Relaxed point defects in Al4O21Be15 (P31m)

Each is one defect in a periodic cell, named by the atoms that it adds and removes. Nearby atoms may have rearranged, and its site needn't be the most stable one. Unless it was free, the lattice is the bulk crystal's, which may come from another functional.

One Al vacancy (Al15Be60O84, net moment 3 μB), relaxed in r2SCAN:
159
Lattice="-9.4152 0 0 4.7076 -8.1538 0 0 0 15.4241" pbc="T T T"
Al 1.57 -8.15 0.002
Al -3.136 -8.147 0.006
Al -5.488 -6.789 0.006
Al -0.785 -6.791 0.006
Al -3.137 -5.433 0.012
Al 1.573 -5.433 0.004
Al -5.489 -4.075 0.006
Al -0.781 -4.073 0.001
Al -7.843 -2.716 0.002
Al -3.137 -2.713 0.001
Al -5.492 -1.355 0.004
Al -0.781 -1.352 0.006
O -1.57 -8.149 1.016
O 3.142 -8.14 1.011
O -3.923 -6.796 1.02
O 0.783 -6.792 1.004
O -6.272 -5.434 1.016
O -1.566 -5.425 1.01
O -3.915 -4.069 1.01
O 0.788 -4.074 1.005
O -6.273 -2.718 1.004
O -1.566 -2.712 1.012
O -3.922 -1.354 1.005
O -8.62 -1.349 1.011
Be 0.777 -6.788 2.636
Be -1.567 -5.418 2.647
Be -3.908 -4.067 2.647
Be 0.795 -4.071 2.638
Be -6.267 -2.721 2.636
Be -3.923 -1.347 2.638
Be -1.575 -8.142 2.669
Be 3.144 -8.099 2.665
Be -3.925 -6.799 2.673
Be -6.263 -5.435 2.669
Be -1.569 -2.718 2.663
Be -8.586 -1.327 2.665
O -0.764 -1.324 3.042
O -3.124 -8.135 3.24
O 1.579 -8.142 3.153
O -5.483 -6.773 3.24
O -0.794 -6.767 3.174
O -3.141 -5.44 3.172
O 1.566 -5.449 3.173
O -5.463 -4.072 3.174
O -0.761 -4.049 3.188
O -7.84 -2.704 3.153
O -3.126 -2.684 3.188
O -5.502 -1.368 3.173
Be -0.829 -6.722 4.813
Be -3.154 -5.463 4.799
Be 1.541 -5.516 4.815
Be -5.406 -4.079 4.813
Be -0.692 -4.042 4.834
Be 1.537 -2.689 4.775
Be -3.154 -2.621 4.834
Be -5.547 -1.423 4.815
Be -3.097 -0.014 4.775
Be -3.134 -8.143 4.978
Be -5.485 -6.786 4.978
O -1.597 -5.335 5.345
O -3.822 -4.051 5.345
O 0.748 -1.364 5.349
O -1.555 -0.035 5.349
O -1.487 -8.15 5.394
O 0.731 -6.878 5.354
O -6.314 -5.363 5.394
O 0.887 -4.092 5.357
O -6.322 -2.806 5.354
O -3.987 -1.278 5.357
O -3.914 -6.779 5.512
O -1.61 -2.789 5.496
Be -0.809 -1.401 5.975
Al -2.354 -4.078 6.619
Al 2.354 -4.078 6.619
Al -4.708 0 6.619
Be -3.901 -6.757 7.264
O -3.098 -5.367 7.743
O -0.794 -1.375 7.723
O 1.606 -2.792 7.843
O -3.221 -0.005 7.843
O -3.153 -8.12 7.887
O -0.721 -6.876 7.881
O -5.456 -6.791 7.887
O 1.615 -5.349 7.884
O -5.594 -4.063 7.881
O -0.886 -4.104 7.892
O -3.111 -2.82 7.892
O -5.439 -1.276 7.884
Be 0.779 -1.366 8.257
Be -1.573 -0.009 8.257
Be 0.839 -6.731 8.422
Be -1.554 -5.534 8.404
Be -4.016 -4.113 8.404
Be 0.698 -4.075 8.424
Be -1.554 -2.692 8.438
Be -6.248 -2.639 8.422
Be -3.878 -1.433 8.424
Be -1.614 -8.141 8.461
Be -6.243 -5.468 8.461
O 0.776 -1.381 9.996
O -1.583 -0.018 9.996
O 0.794 -6.785 10.064
O -1.582 -5.471 10.05
O 3.133 -5.451 10.086
O -3.946 -4.106 10.05
O 0.755 -4.082 10.064
O -6.273 -2.705 10.064
O -1.566 -2.713 10.065
O -3.913 -1.387 10.064
O -6.287 -0.013 10.086
O -3.943 -6.83 10.207
Be -0.784 -6.807 10.604
Be 3.876 -6.828 10.576
Be -3.137 -5.434 10.578
Be 1.559 -5.433 10.606
Be -5.503 -4.083 10.604
Be -0.799 -4.087 10.593
Be -3.14 -2.736 10.593
Be 1.556 -2.719 10.569
Be -5.484 -1.367 10.606
Be -0.782 -1.355 10.564
Be -7.851 -0.057 10.575
Be -3.133 -0.012 10.569
O -0.785 -6.8 12.249
O 3.913 -6.807 12.245
O -3.144 -5.446 12.242
O -5.497 -4.08 12.249
O -0.794 -4.083 12.243
O -3.139 -2.729 12.243
O 1.565 -2.72 12.233
O -0.784 -1.358 12.228
O -7.852 -0.015 12.245
O -3.137 -0.005 12.233
O 1.563 -5.435 12.251
O -5.488 -1.364 12.251
Be -2.355 -6.804 12.783
Be 2.343 -6.799 12.784
Be -4.715 -5.442 12.783
Be -0.005 -5.438 12.789
Be -2.355 -4.079 12.788
Be 2.349 -4.077 12.786
Be -4.707 -2.723 12.789
Be -0.003 -2.718 12.776
Be -7.06 -1.371 12.784
Be -2.352 -1.361 12.776
Be -4.705 -0.004 12.786
Be -0.005 -0.008 12.784
O -4.705 -8.15 14.421
O 0.001 -8.151 14.421
O -2.354 -6.792 14.422
O 2.356 -6.793 14.42
O -4.704 -5.435 14.422
O 0 -5.433 14.422
O -7.059 -4.075 14.421
O -2.353 -4.075 14.422
O -4.705 -2.717 14.422
O 0.001 -2.712 14.418
O -7.06 -1.356 14.42
O -2.349 -1.355 14.418
